Relaxed structures from a DFT study of interstitial H in amorphous In-Ga oxide (In:Ga = 3:1)

They can include metastable forms and reference structures, such as a clean host or a free molecule. Learned potentials proposed many of the starting structures, and made any amorphous part.

A periodic cell (Ga18HIn54O108, charge +1), relaxed in HSE06:
181
Lattice="13.2832 0 0 0 13.2832 0 0 0 13.2832" pbc="T T T"
O 13.244 0.39 0
O 6.922 4.713 0.007
In 10.873 2.065 0.112
In 0.714 2.6 0.089
O 5.13 2.283 0.243
O 3.999 4.77 0.276
O 13.024 5.202 0.274
O 10.197 11.423 0.254
O 5.721 7.511 0.392
O 12.72 11.189 0.562
In 12.254 7.232 0.815
O 5.21 12.67 0.948
Ga 11.281 10.087 1.185
Ga 9.296 12.798 1.199
In 9.562 5.426 1.331
In 3.833 1.043 1.419
O 2.205 12.93 1.431
O 3.032 8.773 1.464
Ga 8.353 8.853 1.494
O 12.266 2.837 1.554
In 6.627 3.407 1.614
O 10.532 0.759 1.683
O 7.487 1.527 1.667
O 6.818 9.78 1.78
In 2.86 10.947 1.866
O 1.715 3.155 2.035
In 0.185 12.606 2.025
In 5.117 8.485 2.125
O 8.767 7.199 2.159
In 3.251 4.688 2.32
O 12.146 8.772 2.312
In 13.071 4.643 2.438
O 11.344 5.988 2.408
O 9.744 9.741 2.357
O 1.458 5.85 2.478
In 6.358 11.671 2.464
O 8.14 4.563 2.619
O 4.98 3.597 2.823
O 4.024 6.589 2.945
O 4.565 10.572 2.912
O 1.143 10.93 2.893
O 8.506 12.342 2.863
In 2.158 7.696 3.057
O 11.72 11.763 3.127
In 11.596 1.881 3.345
O 3.359 1.145 3.406
In 10.678 7.83 3.636
O 13.26 0.65 3.692
In 7.913 1.013 3.706
In 7.58 6.208 3.768
O 6.236 7.873 3.86
H 11.809 12.324 3.916
O 6.082 13.16 3.876
In 1.616 2.289 4.016
In 9.849 11.124 3.983
In 13.127 9.985 4.083
O 9.753 2.065 4.185
O 12.886 3.432 4.238
O 0.641 8.088 4.338
O 3.582 8.623 4.497
Ga 4.427 0.221 4.558
Ga 4.631 7.021 4.692
O 8.811 7.756 4.815
O 11.232 9.597 4.839
Ga 4.433 10.252 4.824
O 7.092 2.534 4.906
In 5.146 3.494 4.904
O 2.999 3.858 4.878
O 6.296 10.404 4.946
O 5.731 5.549 4.95
Ga 7.346 8.854 5.245
O 11.406 6.741 5.278
O 3.731 11.959 5.262
In 8.992 3.434 5.505
O 8.296 5.331 5.548
O 8.726 10.364 5.564
O 0.389 11.244 5.736
O 10.962 12.332 5.697
O 4.598 1.565 5.849
In 13.112 0.004 5.942
O 8.224 0.199 5.926
O 1.511 1.414 5.945
In -0.001 7.13 6.041
O 11.808 1.661 6.322
O 3.559 6.685 6.31
In 7.263 11.685 6.319
In 12.416 3.679 6.405
O 0.627 5.191 6.407
In 9.738 6.625 6.535
In 2.617 4.869 6.711
O 6.501 7.931 6.658
O 4.286 9.779 6.74
In 10.551 10.284 6.708
O 10.488 4.465 6.842
In 10.074 0.603 6.916
In 6.704 1.582 6.889
Ga 3.062 1.696 6.902
In 6.562 5.781 6.907
O 5.946 3.719 7.016
Ga 3.121 8.346 7.046
O 1.314 8.63 6.988
Ga 0.694 10.366 7.306
O 5.847 12.817 7.291
O 8.789 2.371 7.399
In 3.924 11.818 7.36
O 10.201 8.397 7.613
O 3.115 3.231 7.911
O 3.232 0.369 8.132
O 12.622 6.911 8.085
O 7.414 10.482 8.059
O 13.136 12.818 8.065
O 8.338 5.989 8.164
O 12.319 10.056 8.161
O 9.943 11.677 8.203
In 5.827 9.16 8.325
O 2.072 11.094 8.264
O 12.932 3.786 8.532
In 9.209 4.09 8.606
Ga 11.661 8.331 8.706
O 5.448 5.763 8.761
O 3.76 8.338 8.848
O 6.174 1.662 8.905
Ga 0.154 5.537 8.974
In 5.51 3.581 9.115
O 2.07 5.426 9.071
O 10.786 0.845 9.231
O 4.807 11.106 9.214
In 1.535 13.173 9.178
Ga 8.544 11.066 9.341
In 11.675 12.022 9.263
In 5.845 13.009 9.516
O 6.857 8.175 9.839
In 12.15 2.376 9.89
In 2.143 3.377 9.852
O 7.403 4.249 9.882
Ga 7.195 6.298 9.854
O 7.918 12.727 9.879
O 0.899 1.715 9.981
In 3.879 6.549 9.957
In 3.017 10.244 9.991
O 10.33 3.659 10.304
O 11.476 8.325 10.476
In 9.173 0.868 10.627
O 4.103 3.472 10.668
O 12.984 5.645 10.751
O 9.324 10.38 10.822
O 2.385 12.268 10.774
O 1.436 9.381 10.948
O 8.605 6.291 11.12
O 12.353 11.505 11.106
O 5.648 6.368 11.261
O 5.332 13.237 11.499
O 4.288 9.413 11.566
In 9.803 7.954 11.681
In 12.833 9.435 11.67
O 7.999 1.996 11.846
In 8.251 4.122 11.769
O 2.933 6.832 11.754
In 6.227 8.506 11.825
In 11.475 4.804 11.924
O 6.654 10.542 11.931
O 12.32 2.831 11.989
O 1.848 3.856 11.994
O 10.618 0.447 12.088
In 1.207 5.875 12.214
Ga 8.438 10.853 12.382
In 4.869 11.435 12.377
Ga 3.719 3.203 12.485
In 2.578 8.738 12.648
In 1.848 12.883 12.606
Ga 11.786 12.371 12.661
O 8.44 8.953 12.94
In 6.601 0.816 12.98
O 2.64 1.624 12.972
Ga 5.429 5.807 12.998
O 10.59 6.408 12.969
O 0.622 7.865 12.999
O 11.312 8.929 13.016
O 2.912 10.999 13.081
O 9.836 3.867 13.194
O 7.972 12.507 13.244

A periodic cell (Ga18HIn54O108, charge +1), relaxed in r2SCAN:
181
Lattice="13.2832 0 0 0 13.2832 0 0 0 13.2832" pbc="T T T"
O 13.231 0.315 0.067
In 0.701 2.579 0.137
In 10.902 2.005 0.221
O 5.102 2.298 0.206
O 3.978 4.78 0.262
O 13.04 5.089 0.34
O 5.782 7.506 0.349
O 10.267 11.346 0.257
O 12.891 10.997 0.362
In 12.307 7.132 0.926
O 5.276 12.665 0.946
Ga 9.346 12.737 1.155
In 3.818 1.053 1.393
In 9.543 5.322 1.367
O 3.073 8.769 1.433
Ga 8.435 8.907 1.449
Ga 11.38 10.107 1.355
O 2.221 12.921 1.407
In 6.565 3.413 1.583
O 6.856 9.797 1.646
O 7.446 1.532 1.66
O 12.285 2.719 1.66
O 10.576 0.639 1.778
In 2.935 10.963 1.801
O 1.728 3.121 2.055
O 8.765 7.194 2.121
In 5.138 8.492 2.063
In 0.204 12.51 2.055
In 3.208 4.68 2.328
In 13.033 4.528 2.542
O 1.378 5.836 2.498
O 11.293 5.887 2.497
O 12.182 8.64 2.47
O 9.768 9.678 2.491
In 6.418 11.657 2.483
O 8.073 4.541 2.63
O 4.938 3.579 2.815
O 11.837 11.348 2.819
O 8.515 12.352 2.815
O 4 6.571 2.9
O 4.616 10.572 2.868
O 1.278 10.875 2.913
In 2.122 7.698 2.997
O 3.417 1.136 3.4
In 11.588 1.634 3.492
In 10.54 7.772 3.558
O 0.128 0.6 3.698
In 7.949 1.055 3.678
In 7.525 6.204 3.732
O 6.227 7.877 3.794
In 1.642 2.235 4.044
In 13.159 9.93 3.994
In 10.101 11.445 4.005
O 6.155 13.076 4.024
O 9.728 2.228 4.077
O 12.88 3.311 4.343
O 0.728 8.107 4.424
O 3.567 8.623 4.394
Ga 4.449 0.212 4.573
Ga 4.561 7.026 4.657
Ga 4.348 10.248 4.77
O 7.066 2.56 4.879
In 5.117 3.506 4.898
O 2.969 3.888 4.861
O 5.699 5.587 4.918
O 8.81 7.84 4.886
O 6.209 10.374 4.881
Ga 7.266 8.866 5.127
O 3.666 11.955 5.216
O 11.012 13.013 5.152
O 11.37 7.003 5.326
O 11.307 10.008 5.332
O 8.669 10.528 5.283
In 8.969 3.468 5.493
O 8.296 5.38 5.51
H 11.952 10.653 5.739
O 0.243 11.2 5.734
In 13.1 0.03 5.902
O 8.243 0.282 5.887
O 4.585 1.57 5.858
O 1.55 1.37 6
In 13.272 7.202 6.118
In 7.163 11.807 6.055
O 3.504 6.731 6.294
O 0.589 5.236 6.41
In 12.458 3.679 6.496
In 9.751 6.561 6.578
O 6.503 7.974 6.617
O 11.909 1.693 6.71
In 2.586 4.892 6.713
O 4.246 9.755 6.69
In 10.081 0.64 6.943
In 6.695 1.611 6.88
O 10.505 4.491 6.863
In 6.537 5.826 6.88
In 9.81 9.947 6.892
Ga 3.093 1.667 6.972
O 5.927 3.776 6.969
Ga 3.054 8.369 7.096
O 1.246 8.677 7.096
O 5.801 12.79 7.219
In 3.88 11.777 7.316
O 8.76 2.404 7.388
Ga 0.559 10.443 7.397
O 7.622 10.425 7.847
O 3.093 3.244 7.922
O 10.064 8.216 7.882
O 9.93 11.817 7.907
O 13.106 12.588 8.007
O 3.253 0.325 8.204
O 8.297 5.951 8.16
O 12.54 6.899 8.155
In 5.865 9.197 8.289
O 12.222 10.019 8.263
O 2.069 11.06 8.262
In 9.181 4.064 8.639
O 13.059 3.806 8.672
O 5.416 5.813 8.722
O 5.893 1.727 8.789
Ga 11.655 8.342 8.839
O 3.762 8.364 8.863
In 5.417 3.665 9.074
O 2.067 5.487 9.064
Ga 0.155 5.601 9.078
Ga 8.439 11.421 9.137
O 4.855 11.066 9.162
In 1.464 13.09 9.163
O 10.751 0.748 9.313
In 11.552 11.9 9.278
In 5.616 13.115 9.461
O 7.754 13.056 9.485
In 2.033 3.369 9.826
Ga 7.21 6.285 9.849
O 6.935 8.184 9.779
In 12.112 2.292 9.884
O 7.357 4.234 9.886
O 0.859 1.623 9.985
In 3.858 6.552 9.957
In 3.028 10.225 10.004
O 10.36 3.667 10.31
O 4.028 3.546 10.647
O 11.424 8.5 10.609
O 9.469 11.228 10.65
O 2.447 12.254 10.742
In 9.153 0.625 10.761
O 12.964 5.755 10.846
O 1.445 9.337 10.989
O 8.623 6.239 11.14
O 12.47 11.554 11.068
O 5.679 6.384 11.221
O 5.325 13.24 11.495
O 4.38 9.4 11.558
O 6.8 10.584 11.712
O 7.984 1.939 11.826
In 8.259 4.047 11.761
O 2.979 6.804 11.795
In 9.904 7.776 11.818
In 6.328 8.514 11.781
In 12.877 9.508 11.891
O 12.322 2.745 12.015
O 1.796 3.843 11.981
In 11.514 4.707 11.955
O 10.627 0.398 12.209
In 1.233 5.864 12.303
Ga 8.561 10.915 12.277
In 4.978 11.4 12.348
Ga 3.674 3.22 12.453
In 2.635 8.72 12.643
Ga 11.86 12.324 12.648
In 1.843 12.844 12.576
O 8.534 9.02 12.837
O 2.615 1.616 12.941
In 6.593 0.822 12.993
Ga 5.418 5.808 12.956
O 2.991 10.998 13.023
O 10.636 6.276 13.057
O 0.683 7.822 13.129
O 8.054 12.548 13.141
O 9.82 3.772 13.227
O 11.325 8.819 13.225
O 6.915 4.707 13.26

A periodic cell (Ga18HIn54O108, charge +1), relaxed in HSE06:
181
Lattice="13.2832 0 0 0 13.2832 0 0 0 13.2832" pbc="T T T"
O 13.19 0.333 0.059
In 0.708 2.587 0.104
In 10.896 2.021 0.151
O 5.099 2.27 0.222
O 3.989 4.764 0.256
O 13.038 5.144 0.304
O 10.301 11.41 0.318
O 5.743 7.513 0.356
O 12.898 11.026 0.355
In 12.291 7.175 0.883
O 5.242 12.657 0.938
Ga 9.345 12.761 1.205
In 3.808 1.014 1.373
In 9.562 5.351 1.354
O 3.077 8.775 1.436
Ga 11.385 10.135 1.366
O 2.187 12.915 1.404
Ga 8.439 8.902 1.496
O 12.277 2.795 1.578
In 6.583 3.402 1.595
O 10.538 0.736 1.746
O 7.453 1.531 1.669
O 6.867 9.785 1.728
In 2.932 10.963 1.814
O 1.717 3.144 2.038
O 8.784 7.189 2.14
In 5.148 8.496 2.088
In 0.176 12.516 2.055
In 3.236 4.681 2.31
In 13.077 4.585 2.476
O 1.436 5.845 2.47
O 11.317 5.91 2.457
O 12.183 8.649 2.452
O 9.78 9.673 2.526
In 6.418 11.67 2.457
O 8.099 4.555 2.613
O 4.969 3.619 2.825
O 11.828 11.359 2.844
O 4.024 6.574 2.916
O 4.619 10.579 2.876
O 1.27 10.905 2.906
O 8.547 12.354 2.872
In 2.168 7.69 3.008
O 3.396 1.136 3.372
In 11.599 1.801 3.379
In 10.565 7.762 3.553
O 0.024 0.632 3.667
In 7.933 1.032 3.696
In 7.547 6.196 3.748
O 6.246 7.868 3.815
O 6.126 13.115 3.931
In 1.629 2.243 4.005
In 13.188 9.918 3.97
In 10.088 11.379 4.039
O 9.751 2.126 4.171
O 12.883 3.385 4.268
O 0.742 8.092 4.392
O 3.606 8.63 4.415
Ga 4.444 0.217 4.542
Ga 4.594 7.027 4.669
Ga 4.401 10.258 4.785
O 7.075 2.548 4.887
In 5.128 3.507 4.902
O 2.981 3.862 4.861
O 5.711 5.578 4.942
O 8.814 7.792 4.865
O 6.26 10.39 4.923
Ga 7.3 8.856 5.165
O 3.711 11.959 5.228
O 11.378 6.979 5.313
O 11.386 9.932 5.314
O 8.715 10.455 5.397
O 10.978 12.727 5.413
In 8.968 3.448 5.504
O 8.291 5.351 5.52
H 11.987 10.643 5.673
O 0.269 11.206 5.716
O 4.585 1.564 5.836
In 13.055 0.02 5.862
O 8.205 0.25 5.927
O 1.525 1.363 5.928
In 13.279 7.199 6.09
In 7.218 11.741 6.195
O 3.504 6.719 6.289
In 12.432 3.698 6.441
O 0.592 5.236 6.386
O 11.86 1.715 6.521
In 9.742 6.569 6.555
O 6.502 7.96 6.633
In 2.581 4.883 6.68
O 4.26 9.768 6.708
O 10.489 4.502 6.842
In 10.072 0.644 6.919
In 6.681 1.597 6.87
Ga 3.056 1.677 6.907
In 6.539 5.811 6.895
In 9.992 9.992 6.935
O 5.929 3.756 6.984
O 1.266 8.678 7.045
Ga 3.071 8.369 7.073
In 3.886 11.795 7.327
O 5.813 12.788 7.255
O 8.766 2.404 7.396
Ga 0.585 10.425 7.356
O 3.064 3.238 7.881
O 10.111 8.212 7.858
O 7.563 10.438 7.94
O 9.914 11.767 8.045
O 13.116 12.662 8
O 3.22 0.344 8.143
O 12.607 6.925 8.143
O 8.296 5.957 8.161
O 12.233 10.024 8.231
In 5.843 9.195 8.294
O 2.059 11.071 8.254
O 12.96 3.819 8.584
In 9.187 4.082 8.624
O 5.418 5.784 8.74
O 5.992 1.706 8.819
Ga 11.686 8.329 8.844
O 3.749 8.356 8.849
Ga 0.152 5.567 9.037
In 5.466 3.636 9.091
O 2.061 5.444 9.079
In 1.478 13.131 9.145
O 4.818 11.088 9.183
In 11.609 11.944 9.248
O 10.776 0.806 9.263
Ga 8.468 11.302 9.267
In 5.7 13.086 9.475
O 7.815 12.953 9.648
In 2.102 3.367 9.827
O 6.87 8.181 9.8
O 0.872 1.684 9.928
In 12.133 2.346 9.862
O 7.378 4.247 9.895
Ga 7.204 6.298 9.856
In 3.858 6.559 9.944
In 2.993 10.241 9.997
O 10.331 3.649 10.304
O 4.064 3.478 10.647
O 11.463 8.44 10.613
In 9.175 0.816 10.671
O 9.415 10.887 10.747
O 12.963 5.692 10.805
O 2.372 12.271 10.751
O 1.422 9.379 11.001
O 8.61 6.279 11.145
O 12.4 11.56 11.068
O 5.655 6.374 11.234
O 4.313 9.408 11.544
O 5.349 13.231 11.493
O 7.974 1.972 11.842
In 8.245 4.09 11.774
O 2.945 6.818 11.758
In 9.88 7.843 11.811
In 6.238 8.505 11.785
O 6.711 10.541 11.835
In 11.501 4.737 11.949
In 12.856 9.534 11.881
O 12.325 2.774 11.985
O 1.821 3.846 11.979
O 10.578 0.414 12.153
In 1.216 5.87 12.252
Ga 8.48 10.888 12.337
In 4.916 11.418 12.346
Ga 3.688 3.196 12.461
In 2.604 8.723 12.643
In 1.786 12.823 12.594
Ga 11.807 12.335 12.651
O 2.601 1.604 12.942
O 8.532 9.021 12.909
In 6.605 0.805 12.998
Ga 5.419 5.806 12.971
O 10.624 6.316 13.027
O 2.965 11.007 13.041
O 0.667 7.829 13.09
O 9.829 3.807 13.203
O 11.319 8.867 13.216
O 6.904 4.701 13.276
O 8.003 12.485 13.262

A periodic cell (Ga18HIn54O108, charge +1), relaxed in r2SCAN:
181
Lattice="13.2832 0 0 0 13.2832 0 0 0 13.2832" pbc="T T T"
O 13.163 0.383 0.064
In 10.848 2.037 0.051
In 0.698 2.608 0.093
O 6.924 4.73 0.054
O 5.12 2.286 0.252
O 3.983 4.773 0.285
O 13.022 5.183 0.288
O 12.909 11.059 0.331
O 10.296 11.445 0.281
O 5.721 7.516 0.356
In 12.259 7.227 0.853
O 5.216 12.648 0.97
Ga 9.321 12.751 1.219
In 9.534 5.389 1.347
Ga 11.376 10.153 1.33
In 3.805 1.034 1.409
O 2.168 12.933 1.417
O 12.235 2.869 1.504
O 3.051 8.784 1.454
Ga 8.375 8.858 1.465
In 6.618 3.393 1.644
O 10.477 0.795 1.68
O 7.484 1.504 1.702
O 6.821 9.799 1.669
In 2.903 10.97 1.832
In 0.154 12.52 2.043
O 1.67 3.163 2.058
O 8.608 7.139 2.056
In 5.134 8.485 2.091
In 3.223 4.7 2.338
O 11.296 5.977 2.446
O 12.224 8.71 2.368
O 9.743 9.643 2.424
In 13.049 4.653 2.46
O 1.431 5.875 2.486
In 6.389 11.64 2.508
O 8.174 4.476 2.697
O 4.942 3.572 2.824
O 11.745 11.455 2.787
O 4.015 6.608 2.927
O 4.582 10.548 2.911
O 1.221 10.906 2.914
O 8.547 12.325 2.891
In 2.135 7.736 3.048
In 11.597 1.841 3.204
O 3.334 1.131 3.408
O 13.237 0.624 3.702
In 7.944 0.979 3.735
In 7.561 6.202 3.743
In 10.684 7.851 3.658
O 6.23 7.897 3.846
O 6.086 13.146 3.914
In 1.591 2.269 4.032
In 13.119 9.997 4.048
In 10.04 11.228 4
O 9.875 1.997 4.341
O 12.828 3.409 4.258
O 0.671 8.118 4.393
O 3.547 8.622 4.538
Ga 4.414 0.213 4.556
Ga 4.624 7.038 4.673
O 8.821 7.745 4.795
Ga 4.411 10.249 4.814
O 7.083 2.522 4.88
In 5.115 3.494 4.903
O 2.96 3.868 4.877
O 5.719 5.552 4.906
O 11.264 9.582 4.909
O 6.285 10.406 4.891
Ga 7.371 8.875 5.201
O 3.692 11.952 5.241
O 11.402 6.707 5.307
In 8.934 3.446 5.501
O 8.735 10.395 5.501
H 11.092 1.815 5.553
O 8.264 5.352 5.557
O 0.42 11.195 5.73
O 10.959 12.385 5.708
O 4.55 1.566 5.849
O 8.192 0.192 5.924
In 13.045 13.191 5.851
O 1.429 1.409 5.974
In 13.262 7.194 6.077
O 11.681 1.715 6.342
O 3.61 6.686 6.328
In 7.222 11.675 6.278
In 12.404 3.832 6.377
O 0.649 5.258 6.404
In 9.718 6.625 6.56
O 6.523 7.96 6.634
In 2.632 4.888 6.736
O 4.292 9.794 6.738
In 10.475 10.219 6.732
O 10.446 4.458 6.847
In 6.654 1.573 6.885
Ga 3.007 1.685 6.909
In 6.53 5.812 6.886
O 5.928 3.734 6.981
Ga 3.132 8.349 7.035
In 9.939 0.462 7.106
O 1.317 8.604 7.072
Ga 0.663 10.335 7.314
In 3.874 11.819 7.348
O 5.802 12.813 7.262
O 8.739 2.347 7.407
O 10.15 8.375 7.7
O 3.115 3.224 7.923
O 7.414 10.477 8.034
O 13.029 12.864 8.011
O 12.56 6.909 8.115
O 9.888 11.711 8.144
O 3.191 0.368 8.151
O 8.312 5.979 8.175
O 12.275 10.053 8.162
In 5.822 9.162 8.329
O 2.018 11.105 8.273
O 12.914 3.802 8.497
In 9.165 4.063 8.616
O 5.423 5.779 8.735
Ga 11.637 8.338 8.785
O 3.767 8.354 8.849
O 6.072 1.689 8.886
Ga 0.148 5.553 8.982
In 5.454 3.614 9.091
O 2.062 5.438 9.059
O 10.732 0.836 9.196
O 4.776 11.119 9.214
In 1.447 13.147 9.153
Ga 8.471 11.152 9.329
In 11.62 11.972 9.269
In 5.744 13.046 9.508
O 7.859 12.859 9.694
O 6.905 8.174 9.822
In 12.12 2.368 9.86
In 2.119 3.372 9.862
O 7.369 4.239 9.891
Ga 7.21 6.293 9.856
O 0.859 1.709 9.968
In 3.879 6.559 9.962
In 2.994 10.257 10.009
O 10.304 3.61 10.306
In 9.13 0.878 10.627
O 11.495 8.42 10.559
O 4.084 3.503 10.681
O 12.973 5.648 10.758
O 9.446 10.693 10.781
O 2.366 12.292 10.756
O 1.433 9.35 10.96
O 8.628 6.27 11.131
O 12.458 11.586 11.055
O 5.677 6.349 11.245
O 5.329 13.257 11.52
O 4.333 9.401 11.563
O 6.719 10.594 11.745
In 8.222 4.122 11.786
O 2.965 6.813 11.779
In 9.864 7.905 11.754
In 6.286 8.518 11.813
In 12.868 9.536 11.844
O 7.987 1.99 11.897
In 11.473 4.783 11.934
O 10.612 0.424 12.033
O 12.321 2.815 11.964
O 1.83 3.864 11.994
In 1.206 5.891 12.234
Ga 8.473 10.885 12.341
In 4.915 11.418 12.363
Ga 3.702 3.205 12.492
In 2.608 8.731 12.65
Ga 11.809 12.355 12.632
In 1.774 12.837 12.602
O 8.444 8.993 12.876
In 6.597 0.799 13.028
O 2.612 1.622 12.962
Ga 5.415 5.806 12.99
O 10.604 6.373 13.003
O 0.647 7.858 13.044
O 2.939 11.004 13.043
O 11.285 8.928 13.14
O 9.82 3.85 13.19
O 7.987 12.476 13.269

A periodic cell (Ga18HIn54O108, charge +1), relaxed in HSE06:
181
Lattice="13.2832 0 0 0 13.2832 0 0 0 13.2832" pbc="T T T"
In 10.857 2.052 0.048
O 6.897 4.703 0.029
O 13.164 0.374 0.064
In 0.7 2.608 0.085
O 5.105 2.264 0.254
O 3.982 4.761 0.274
O 13.029 5.192 0.281
O 12.915 11.062 0.322
O 10.317 11.462 0.299
O 5.701 7.512 0.363
In 12.258 7.233 0.846
O 5.223 12.65 0.964
Ga 9.336 12.755 1.223
Ga 11.382 10.159 1.334
In 3.801 1.005 1.393
In 9.559 5.401 1.355
O 2.165 12.915 1.423
O 12.251 2.868 1.494
O 3.049 8.774 1.454
Ga 8.388 8.861 1.495
In 6.605 3.4 1.639
O 10.454 0.835 1.676
O 7.458 1.519 1.709
O 6.83 9.784 1.732
In 2.89 10.949 1.84
In 0.152 12.515 2.045
O 1.677 3.166 2.059
O 8.672 7.154 2.102
In 5.133 8.482 2.106
In 3.231 4.698 2.317
In 13.062 4.652 2.448
O 11.32 5.97 2.434
O 12.209 8.703 2.369
O 9.751 9.664 2.438
O 1.447 5.861 2.501
In 6.387 11.646 2.491
O 8.153 4.512 2.655
O 4.957 3.616 2.836
O 11.749 11.458 2.791
O 4.015 6.599 2.934
O 4.58 10.557 2.906
O 1.209 10.903 2.907
O 8.562 12.344 2.897
In 2.149 7.72 3.053
In 11.595 1.857 3.194
O 3.357 1.13 3.389
O 13.22 0.629 3.684
In 7.942 0.987 3.729
In 10.676 7.866 3.657
In 7.572 6.2 3.752
O 6.238 7.874 3.848
O 6.102 13.132 3.907
In 1.603 2.262 4.012
In 13.121 9.992 4.046
In 10.047 11.235 4.005
O 12.824 3.414 4.243
O 9.872 2.02 4.33
O 0.686 8.124 4.385
Ga 4.429 0.212 4.546
O 3.578 8.62 4.514
Ga 4.627 7.026 4.678
O 8.819 7.748 4.816
Ga 4.422 10.249 4.816
O 7.089 2.514 4.889
In 5.122 3.495 4.91
O 2.971 3.831 4.904
O 5.719 5.55 4.938
O 11.267 9.599 4.906
O 6.29 10.392 4.921
Ga 7.363 8.863 5.215
O 3.721 11.954 5.248
O 11.402 6.742 5.305
H 11.084 1.818 5.541
In 8.93 3.435 5.522
O 8.745 10.408 5.509
O 8.269 5.342 5.551
O 0.41 11.204 5.721
O 10.96 12.397 5.724
O 4.563 1.562 5.838
In 13.045 13.196 5.835
O 1.437 1.389 5.93
O 8.193 0.196 5.955
In 13.268 7.197 6.066
O 11.672 1.723 6.327
O 3.578 6.684 6.318
In 7.231 11.674 6.285
In 12.392 3.842 6.356
O 0.639 5.261 6.378
In 9.72 6.625 6.55
O 6.515 7.948 6.646
In 2.614 4.883 6.72
O 4.282 9.792 6.743
In 10.478 10.215 6.73
O 10.443 4.47 6.833
In 6.655 1.57 6.889
Ga 3.004 1.694 6.874
In 6.538 5.8 6.899
O 5.941 3.722 6.997
Ga 3.128 8.346 7.042
O 1.319 8.62 7.044
In 9.946 0.468 7.111
Ga 0.674 10.346 7.302
O 5.815 12.805 7.274
O 8.75 2.359 7.417
In 3.884 11.822 7.351
O 10.175 8.368 7.686
O 3.083 3.223 7.897
O 7.405 10.483 8.045
O 13.06 12.879 8
O 3.179 0.37 8.109
O 12.597 6.93 8.115
O 8.315 5.975 8.173
O 12.285 10.058 8.15
O 9.911 11.697 8.165
In 5.816 9.163 8.32
O 2.024 11.109 8.271
O 12.872 3.82 8.468
In 9.177 4.075 8.617
O 5.425 5.758 8.747
O 3.765 8.348 8.845
Ga 11.651 8.343 8.783
O 6.083 1.676 8.885
Ga 0.141 5.547 8.977
In 5.487 3.602 9.108
O 2.052 5.421 9.061
In 1.467 13.179 9.144
O 10.739 0.846 9.2
O 4.763 11.132 9.221
In 11.664 11.987 9.233
Ga 8.491 11.131 9.332
In 5.779 13.034 9.509
O 7.881 12.829 9.736
In 12.12 2.397 9.849
O 6.856 8.172 9.828
O 0.856 1.744 9.92
In 2.142 3.374 9.853
O 7.386 4.245 9.9
Ga 7.209 6.3 9.864
In 3.877 6.562 9.951
In 2.977 10.274 10.012
O 10.321 3.64 10.295
In 9.145 0.863 10.64
O 11.484 8.419 10.555
O 4.091 3.462 10.673
O 12.97 5.631 10.751
O 9.368 10.593 10.807
O 2.318 12.304 10.764
O 1.421 9.386 10.982
O 12.392 11.569 11.049
O 8.615 6.291 11.14
O 5.655 6.354 11.249
O 5.362 13.237 11.516
O 4.29 9.407 11.555
O 2.936 6.817 11.747
In 8.225 4.124 11.792
In 9.855 7.926 11.763
In 6.223 8.505 11.81
In 12.851 9.539 11.838
O 6.664 10.55 11.847
O 7.993 1.987 11.885
In 11.477 4.791 11.938
O 10.61 0.437 12.049
O 12.321 2.821 11.959
O 1.836 3.856 11.989
In 1.197 5.882 12.214
Ga 8.425 10.859 12.364
In 4.887 11.43 12.372
Ga 3.7 3.188 12.488
In 2.588 8.723 12.646
Ga 11.803 12.355 12.634
In 1.756 12.823 12.619
O 8.456 8.989 12.919
In 6.606 0.801 13.028
O 2.597 1.611 12.969
Ga 5.411 5.801 12.99
O 10.607 6.38 12.996
O 0.642 7.845 13.033
O 11.294 8.932 13.142
O 2.94 11.011 13.058
O 9.825 3.862 13.187
O 7.994 12.469 13.282
